Relaxed structures: I-42d AgGaTe2(103) on C2/m Ga2O3(100)

1 cell of AgGaTe2(103) on 4 of Ga2O3(100), with [010] along [010]; the film is strained by +3.4% and −3.8% in the plane and +0.9% along its normal. The learned potential PET-MAD placed the film on the substrate, for up to three pairs of terminations. DFT then relaxed up to 6 Å on each side of the interface, with the rest of the substrate held and the rest of the film rigid, and the same atoms of each slab alone.

The interface (14 Ag, 78 Ga, 96 O and 28 Te atoms), relaxed in r2SCAN+rVV10:
216
Lattice="-6.0793 0 0 -3.0397 -11.6139 0 0 0 61.44" pbc="T T F"
O -7.601 -10.395 6.702
O -4.562 -10.395 6.702
O -7.599 -7.092 6.72
O -4.56 -7.092 6.72
O -4.562 -4.588 6.702
O -1.522 -4.588 6.702
O -4.56 -1.285 6.72
O -1.52 -1.285 6.72
Ga -6.081 -5.837 6.979
Ga -3.042 -5.837 6.979
Ga -6.081 -0.03 6.979
Ga -3.042 -0.03 6.979
Ga -7.6 -8.748 7.58
Ga -4.56 -8.748 7.58
Ga -4.56 -2.941 7.58
Ga -1.52 -2.941 7.58
O -6.08 -8.76 8.642
O -3.04 -8.76 8.642
O -6.08 -2.953 8.642
O -3.04 -2.953 8.642
O -6.079 -5.814 8.87
O -3.04 -5.814 8.87
O -6.079 -0.007 8.87
O -3.04 -0.007 8.87
Ga -7.599 -5.845 9.884
Ga -4.559 -5.845 9.884
Ga -4.559 -0.038 9.884
Ga -1.52 -0.038 9.884
Ga -6.081 -8.656 10.59
Ga -3.042 -8.656 10.59
Ga -6.081 -2.849 10.59
Ga -3.042 -2.849 10.59
O -7.601 -7.461 10.725
O -4.561 -7.461 10.725
O -4.561 -1.654 10.725
O -1.522 -1.654 10.725
O -7.6 -10.041 10.795
O -4.561 -10.041 10.795
O -4.561 -4.234 10.795
O -1.521 -4.234 10.795
O -6.079 -8.865 12.614
O -3.04 -8.865 12.614
O -6.079 -3.058 12.614
O -3.04 -3.058 12.614
O -6.079 -11.473 12.702
O -3.04 -11.473 12.702
O -6.079 -5.666 12.702
O -3.04 -5.666 12.702
Ga -7.599 -10.261 12.782
Ga -4.559 -10.261 12.782
Ga -4.559 -4.454 12.782
Ga -1.52 -4.454 12.782
Ga -6.079 -7.273 13.589
Ga -3.04 -7.273 13.589
Ga -6.079 -1.466 13.589
Ga -3.04 -1.466 13.589
O -7.599 -7.315 14.628
O -4.559 -7.315 14.628
O -4.559 -1.508 14.628
O -1.52 -1.508 14.628
O -7.599 -10.129 14.712
O -4.559 -10.129 14.712
O -4.559 -4.322 14.712
O -1.52 -4.322 14.712
Ga -6.079 -10.171 15.751
Ga -3.04 -10.171 15.751
Ga -6.079 -4.365 15.751
Ga -3.04 -4.365 15.751
Ga -7.599 -7.183 16.559
Ga -4.559 -7.183 16.559
O -6.079 -5.971 16.639
O -3.04 -5.971 16.639
Ga -4.559 -1.377 16.559
Ga -1.52 -1.377 16.559
O -6.079 -0.164 16.639
O -3.04 -0.164 16.639
O -6.079 -8.579 16.727
O -3.04 -8.579 16.727
O -6.079 -2.772 16.727
O -3.04 -2.772 16.727
O -7.599 -10.015 18.643
O -4.559 -10.015 18.643
O -7.599 -7.408 18.555
O -4.559 -7.408 18.555
O -4.559 -4.208 18.643
O -1.52 -4.208 18.643
O -4.559 -1.601 18.555
O -1.52 -1.601 18.555
Ga -6.079 -8.803 18.723
Ga -3.04 -8.803 18.723
Ga -6.079 -2.996 18.723
Ga -3.04 -2.996 18.723
Ga -7.599 -5.815 19.531
Ga -4.559 -5.815 19.531
Ga -4.559 -0.008 19.531
Ga -1.52 -0.008 19.531
O -6.079 -5.858 20.57
O -3.04 -5.858 20.57
O -6.079 -0.051 20.57
O -3.04 -0.051 20.57
O -6.079 -8.671 20.653
O -3.04 -8.671 20.653
O -6.079 -2.864 20.653
O -3.04 -2.864 20.653
Ga -7.599 -8.714 21.692
Ga -4.559 -8.714 21.692
Ga -4.559 -2.907 21.692
Ga -1.52 -2.907 21.692
Ga -6.079 -11.533 22.5
Ga -3.04 -11.533 22.5
Ga -6.079 -5.726 22.5
Ga -3.04 -5.726 22.5
O -7.599 -10.321 22.58
O -4.559 -10.321 22.58
O -4.559 -4.514 22.58
O -1.52 -4.514 22.58
O -7.599 -7.122 22.668
O -4.559 -7.122 22.668
O -4.559 -1.315 22.668
O -1.52 -1.315 22.668
O -6.082 -5.947 24.485
O -3.037 -5.946 24.486
O -6.071 -0.143 24.49
O -3.045 -0.143 24.49
O -6.083 -8.539 24.565
O -3.03 -8.537 24.565
O -6.082 -2.724 24.565
O -3.039 -2.728 24.562
Ga -7.596 -7.332 24.674
Ga -4.557 -7.342 24.668
Ga -4.559 -1.53 24.679
Ga -1.522 -1.525 24.678
Ga -6.093 -10.15 25.422
Ga -3.013 -10.149 25.418
Ga -6.089 -4.34 25.41
Ga -3.036 -4.34 25.416
O -4.551 -10.205 26.397
O -4.565 -4.356 26.42
O -1.52 -4.362 26.445
O -7.595 -10.198 26.474
O -7.594 -7.218 26.613
O -4.556 -7.208 26.594
O -4.556 -1.425 26.633
O -1.525 -1.436 26.625
Ga -6.069 -7.218 27.657
Ga -3.042 -7.236 27.651
Ga -6.083 -1.462 27.667
Ga -3.038 -1.436 27.695
Ga -4.565 -10.132 28.27
Ga -4.562 -4.346 28.309
Ga -7.561 -10.128 28.407
Ga -1.524 -4.346 28.355
O -6.032 -8.87 28.485
O -3.06 -8.898 28.482
O -3.055 -5.605 28.543
O -3.068 -11.451 28.608
O -6.045 -11.412 28.583
O -6.072 -5.599 28.571
O -6.076 -3.083 28.578
O -3.05 -3.083 28.57
Ag -3.551 -11.591 30.953
Te -7.853 -9.577 31.26
Te -1.79 -4.931 31.619
Ag -2.919 -7.301 32.295
Te -2.094 -0.879 32.883
Ga -3.08 -3.275 32.971
Ga -6.583 -10.284 33.349
Te -5.059 -8.144 33.851
Ag -6.808 -5.926 33.985
Te -4.983 -3.732 34.654
Ag -0.415 -1.407 35.054
Te -8.07 -10.705 35.473
Ga -3.53 -8.594 35.925
Te -2.08 -6.416 36.357
Ga -3.487 -4.213 36.781
Te -1.977 -2.104 37.274
Ag -6.504 -11.406 37.627
Te -4.931 -9.173 38.075
Ag -6.51 -6.939 38.513
Te -5.024 -4.629 38.87
Ga -6.528 -2.515 39.372
Te -5.119 -0.312 39.783
Ga -3.487 -9.723 40.207
Te -8.056 -7.614 40.7
Ag -3.464 -5.302 41.053
Te -1.892 -3.069 41.5
Ag -3.47 -0.836 41.939
Te -5.024 -10.139 42.296
Ga -6.528 -8.025 42.797
Te -5.119 -5.822 43.208
Ga -6.527 -3.619 43.633
Te -5.017 -1.51 44.126
Ag -3.464 -10.812 44.478
Te -7.971 -8.579 44.926
Ag -3.47 -6.346 45.364
Te -1.985 -4.035 45.722
Ga -3.488 -1.921 46.223
Te -5.119 -11.332 46.634
Ga -6.527 -9.129 47.058
Te -5.017 -7.02 47.551
Ag -6.504 -4.709 47.904
Te -4.931 -2.475 48.351
Ag -0.431 -0.242 48.79
Te -8.052 -9.547 49.179
Ga -3.516 -7.45 49.651
Te -2.025 -5.284 50.084
Ga -3.51 -3.157 50.488
Te -2.105 -0.904 50.896
Ag -6.572 -10.18 51.488
Te -4.957 -7.925 51.789
Ga -6.15 -1.183 52.43
Ag -6.716 -5.648 52.475
Te -4.934 -3.44 52.674
Ga -2.954 -8.418 53.367
Te -8.126 -10.854 53.748
Te -7.802 -6.782 54.726

The strained slab of I-42d AgGaTe2(103) alone (14 Ag, 14 Ga and 28 Te atoms), relaxed in r2SCAN+rVV10:
56
Lattice="-6.0793 0 0 -3.0397 -11.6139 0 0 0 38.4" pbc="T T F"
Te -7.539 -9.62 7.327
Te -1.789 -5.03 7.941
Ag -3.324 -11.331 8.003
Ag -2.735 -7.526 8.61
Ga -3.029 -3.39 9.337
Te -2.18 -0.917 9.385
Ga -6.6 -10.197 9.639
Te -4.977 -8.136 10.166
Ag -6.789 -5.956 10.324
Te -4.968 -3.748 11.009
Ag -6.415 -1.392 11.449
Te -8.028 -10.658 11.806
Ga -3.516 -8.589 12.284
Te -2.059 -6.421 12.712
Ga -3.466 -4.219 13.136
Te -1.956 -2.109 13.629
Ag -6.483 -11.412 13.982
Te -4.911 -9.178 14.429
Ag -6.489 -6.945 14.868
Te -5.003 -4.634 15.225
Ga -6.507 -2.52 15.726
Te -5.098 -0.318 16.138
Ga -3.466 -9.729 16.562
Te -8.036 -7.619 17.055
Ag -3.443 -5.308 17.408
Te -1.871 -3.075 17.855
Ag -3.45 -0.841 18.294
Te -5.003 -10.145 18.651
Ga -6.507 -8.03 19.152
Te -5.098 -5.828 19.563
Ga -6.506 -3.625 19.987
Te -4.996 -1.516 20.48
Ag -3.443 -10.818 20.833
Te -7.95 -8.585 21.28
Ag -3.45 -6.351 21.719
Te -1.964 -4.041 22.076
Ga -3.467 -1.927 22.578
Te -5.098 -11.338 22.989
Ga -6.506 -9.135 23.413
Te -4.996 -7.026 23.906
Ag -6.483 -4.714 24.259
Te -4.911 -2.481 24.706
Ag -0.41 -0.247 25.145
Te -8.031 -9.553 25.534
Ga -3.495 -7.456 26.006
Te -2.004 -5.29 26.439
Ga -3.489 -3.162 26.843
Te -2.084 -0.91 27.251
Ag -6.551 -10.186 27.843
Te -4.936 -7.93 28.144
Ag -6.695 -5.653 28.83
Ga -6.129 -1.188 28.785
Te -4.913 -3.446 29.029
Ga -2.933 -8.423 29.722
Te -8.105 -10.86 30.102
Te -7.781 -6.787 31.081

The interface (14 Ag, 78 Ga, 96 O and 28 Te atoms), relaxed in r2SCAN+rVV10:
216
Lattice="-6.0793 0 0 -3.0397 -11.6139 0 0 0 61.44" pbc="T T F"
O -7.601 -10.395 6.778
O -4.562 -10.395 6.778
O -7.599 -7.092 6.796
O -4.56 -7.092 6.796
O -4.562 -4.588 6.778
O -1.522 -4.588 6.778
O -4.56 -1.285 6.796
O -1.52 -1.285 6.796
Ga -6.081 -5.837 7.055
Ga -3.042 -5.837 7.055
Ga -6.081 -0.03 7.055
Ga -3.042 -0.03 7.055
Ga -7.6 -8.748 7.655
Ga -4.56 -8.748 7.655
Ga -4.56 -2.941 7.655
Ga -1.52 -2.941 7.655
O -6.08 -8.76 8.717
O -3.04 -8.76 8.717
O -6.08 -2.953 8.717
O -3.04 -2.953 8.717
O -6.079 -5.814 8.945
O -3.04 -5.814 8.945
O -6.079 -0.007 8.945
O -3.04 -0.007 8.945
Ga -7.599 -5.845 9.96
Ga -4.559 -5.845 9.96
Ga -4.559 -0.038 9.96
Ga -1.52 -0.038 9.96
Ga -6.081 -8.656 10.666
Ga -3.042 -8.656 10.666
Ga -6.081 -2.849 10.666
Ga -3.042 -2.849 10.666
O -7.601 -7.461 10.801
O -4.561 -7.461 10.801
O -4.561 -1.654 10.801
O -1.522 -1.654 10.801
O -7.6 -10.041 10.87
O -4.561 -10.041 10.87
O -4.561 -4.234 10.87
O -1.521 -4.234 10.87
O -6.079 -8.865 12.69
O -3.04 -8.865 12.69
O -6.079 -3.058 12.69
O -3.04 -3.058 12.69
O -6.079 -11.473 12.778
O -3.04 -11.473 12.778
O -6.079 -5.666 12.778
O -3.04 -5.666 12.778
Ga -7.599 -10.261 12.858
Ga -4.559 -10.261 12.858
Ga -4.559 -4.454 12.858
Ga -1.52 -4.454 12.858
Ga -6.079 -7.273 13.665
Ga -3.04 -7.273 13.665
Ga -6.079 -1.466 13.665
Ga -3.04 -1.466 13.665
O -7.599 -7.315 14.704
O -4.559 -7.315 14.704
O -4.559 -1.508 14.704
O -1.52 -1.508 14.704
O -7.599 -10.129 14.788
O -4.559 -10.129 14.788
O -4.559 -4.322 14.788
O -1.52 -4.322 14.788
Ga -6.079 -10.171 15.827
Ga -3.04 -10.171 15.827
Ga -6.079 -4.365 15.827
Ga -3.04 -4.365 15.827
Ga -7.599 -7.183 16.634
Ga -4.559 -7.183 16.634
Ga -4.559 -1.377 16.634
Ga -1.52 -1.377 16.634
O -6.079 -5.971 16.714
O -3.04 -5.971 16.714
O -6.079 -0.164 16.714
O -3.04 -0.164 16.714
O -6.079 -8.579 16.802
O -3.04 -8.579 16.802
O -6.079 -2.772 16.802
O -3.04 -2.772 16.802
O -7.599 -7.408 18.631
O -4.559 -7.408 18.631
O -4.559 -1.601 18.631
O -1.52 -1.601 18.631
O -7.599 -10.015 18.719
O -4.559 -10.015 18.719
O -4.559 -4.208 18.719
O -1.52 -4.208 18.719
Ga -6.079 -8.803 18.799
Ga -3.04 -8.803 18.799
Ga -6.079 -2.996 18.799
Ga -3.04 -2.996 18.799
Ga -7.599 -5.815 19.607
Ga -4.559 -5.815 19.607
Ga -4.559 -0.008 19.607
Ga -1.52 -0.008 19.607
O -6.079 -5.858 20.645
O -3.04 -5.858 20.645
O -6.079 -0.051 20.645
O -3.04 -0.051 20.645
O -6.079 -8.671 20.729
O -3.04 -8.671 20.729
O -6.079 -2.864 20.729
O -3.04 -2.864 20.729
Ga -7.599 -8.714 21.768
Ga -4.559 -8.714 21.768
Ga -4.559 -2.907 21.768
Ga -1.52 -2.907 21.768
Ga -6.079 -11.533 22.576
Ga -3.04 -11.533 22.576
Ga -6.079 -5.726 22.576
Ga -3.04 -5.726 22.576
O -7.599 -10.321 22.656
O -4.559 -10.321 22.656
O -7.599 -7.122 22.744
O -4.559 -7.122 22.744
O -4.559 -4.514 22.656
O -1.52 -4.514 22.656
O -4.559 -1.315 22.744
O -1.52 -1.315 22.744
O -6.083 -8.537 24.647
O -3.032 -8.538 24.648
O -6.079 -5.951 24.561
O -3.038 -5.952 24.561
O -6.078 -2.723 24.628
O -3.039 -2.723 24.625
O -6.072 -0.14 24.574
O -3.044 -0.139 24.573
Ga -4.558 -7.346 24.748
Ga -7.598 -7.337 24.752
Ga -4.558 -1.524 24.753
Ga -1.519 -1.523 24.751
Ga -6.094 -10.148 25.509
Ga -3.018 -10.149 25.51
Ga -6.078 -4.338 25.466
Ga -3.038 -4.337 25.463
O -4.556 -10.175 26.492
O -4.557 -4.362 26.485
O -1.52 -4.369 26.487
O -7.595 -10.172 26.559
O -7.598 -7.219 26.701
O -4.557 -7.212 26.686
O -1.519 -1.454 26.693
O -4.555 -1.445 26.705
Ga -6.072 -7.247 27.745
Ga -3.043 -7.244 27.745
Ga -6.081 -1.44 27.752
Ga -3.033 -1.44 27.757
Ga -4.556 -10.155 28.376
Ga -4.559 -4.344 28.367
Ga -1.517 -4.345 28.369
Ga -7.587 -10.145 28.499
O -6.046 -11.424 28.638
O -3.063 -11.418 28.621
O -6.046 -8.878 28.623
O -3.064 -8.87 28.642
O -6.074 -5.603 28.642
O -3.042 -5.601 28.645
O -6.078 -3.09 28.639
O -3.037 -3.09 28.651
Te -7.74 -10.435 31.388
Te -7.606 -5.87 31.778
Ga -2.461 -8.267 32.263
Te -1.211 -1.677 32.808
Ga -2.532 -3.891 33.12
Ag -5.794 -11.011 33.258
Te -4.461 -8.595 33.896
Ag -6.147 -6.357 34.084
Te -4.547 -4.137 34.684
Ga -5.971 -1.882 35.087
Te -7.537 -11.366 35.513
Ga -2.94 -9.202 35.952
Te -7.496 -7.099 36.436
Ag -2.888 -4.784 36.793
Te -1.315 -2.551 37.24
Ag -2.894 -0.318 37.679
Te -4.448 -9.621 38.036
Ga -5.951 -7.507 38.538
Te -4.543 -5.304 38.949
Ga -5.95 -3.101 39.373
Te -4.44 -0.992 39.866
Ag -2.888 -10.294 40.219
Te -7.395 -8.061 40.666
Ag -2.894 -5.828 41.105
Te -1.408 -3.517 41.462
Ga -2.912 -1.403 41.963
Te -4.543 -10.814 42.374
Ga -5.95 -8.611 42.799
Te -4.44 -6.502 43.292
Ag -5.928 -4.191 43.645
Te -4.355 -1.957 44.092
Ag -8.973 -11.338 44.531
Te -7.488 -9.027 44.888
Ga -2.912 -6.913 45.389
Te -1.503 -4.71 45.8
Ga -2.911 -2.508 46.224
Te -1.401 -0.398 46.717
Ag -5.928 -9.701 47.07
Te -4.355 -7.467 47.517
Ag -5.934 -5.234 47.956
Te -4.448 -2.923 48.313
Ga -5.951 -0.809 48.815
Te -7.583 -10.22 49.226
Ga -2.963 -8.058 49.662
Te -7.464 -5.993 50.13
Ag -2.787 -3.638 50.465
Te -1.378 -1.282 50.94
Ag -6.217 -10.7 51.608
Te -4.431 -8.505 51.778
Ga -6.039 -6.438 52.311
Te -4.649 -4.117 52.522
Ga -5.534 -1.655 52.632
Ag -8.292 -9.145 53.365
Ag -2.761 -5.322 53.922
Te -4.255 -0.025 54.015
Te -6.977 -7.028 54.628

The strained slab of I-42d AgGaTe2(103) alone (14 Ag, 14 Ga and 28 Te atoms), relaxed in r2SCAN+rVV10:
56
Lattice="-6.0793 0 0 -3.0397 -11.6139 0 0 0 38.4" pbc="T T F"
Te -7.181 -9.878 7.32
Te -7.563 -5.804 8.32
Ga -2.333 -8.266 8.69
Te -1.324 -1.604 9.367
Ag -6.155 -11.018 9.573
Ga -2.535 -3.865 9.632
Te -4.355 -8.736 10.255
Ag -5.996 -6.494 10.538
Te -4.567 -4.141 11.15
Ga -5.975 -1.88 11.56
Te -7.527 -11.369 11.963
Ga -2.929 -9.199 12.4
Te -7.459 -7.109 12.868
Ag -2.877 -4.8 13.248
Te -1.304 -2.566 13.695
Ag -2.883 -0.333 14.134
Te -4.437 -9.636 14.491
Ga -5.94 -7.522 14.993
Te -4.532 -5.319 15.404
Ga -5.939 -3.116 15.828
Te -4.429 -1.007 16.321
Ag -2.877 -10.31 16.674
Te -7.384 -8.076 17.121
Ag -2.883 -5.843 17.56
Te -1.397 -3.532 17.917
Ga -2.901 -1.418 18.418
Te -4.532 -10.829 18.829
Ga -5.939 -8.627 19.253
Te -4.429 -6.517 19.746
Ag -5.916 -4.206 20.099
Te -4.344 -1.972 20.547
Ag -8.962 -11.353 20.985
Te -7.476 -9.042 21.342
Ga -2.901 -6.928 21.844
Te -1.492 -4.725 22.255
Ga -2.9 -2.523 22.679
Te -1.39 -0.413 23.172
Ag -5.916 -9.716 23.525
Te -4.344 -7.482 23.972
Ag -5.922 -5.249 24.411
Te -4.437 -2.938 24.768
Ga -5.94 -0.824 25.269
Te -7.571 -10.236 25.68
Ga -2.952 -8.074 26.117
Te -7.453 -6.008 26.585
Ag -2.776 -3.653 26.92
Te -1.367 -1.298 27.395
Ag -6.206 -10.715 28.063
Te -4.419 -8.52 28.233
Ga -6.028 -6.453 28.766
Te -4.638 -4.133 28.977
Ga -5.523 -1.67 29.087
Ag -8.281 -9.16 29.82
Ag -2.75 -5.338 30.376
Te -4.244 -0.04 30.47
Te -6.966 -7.043 31.082
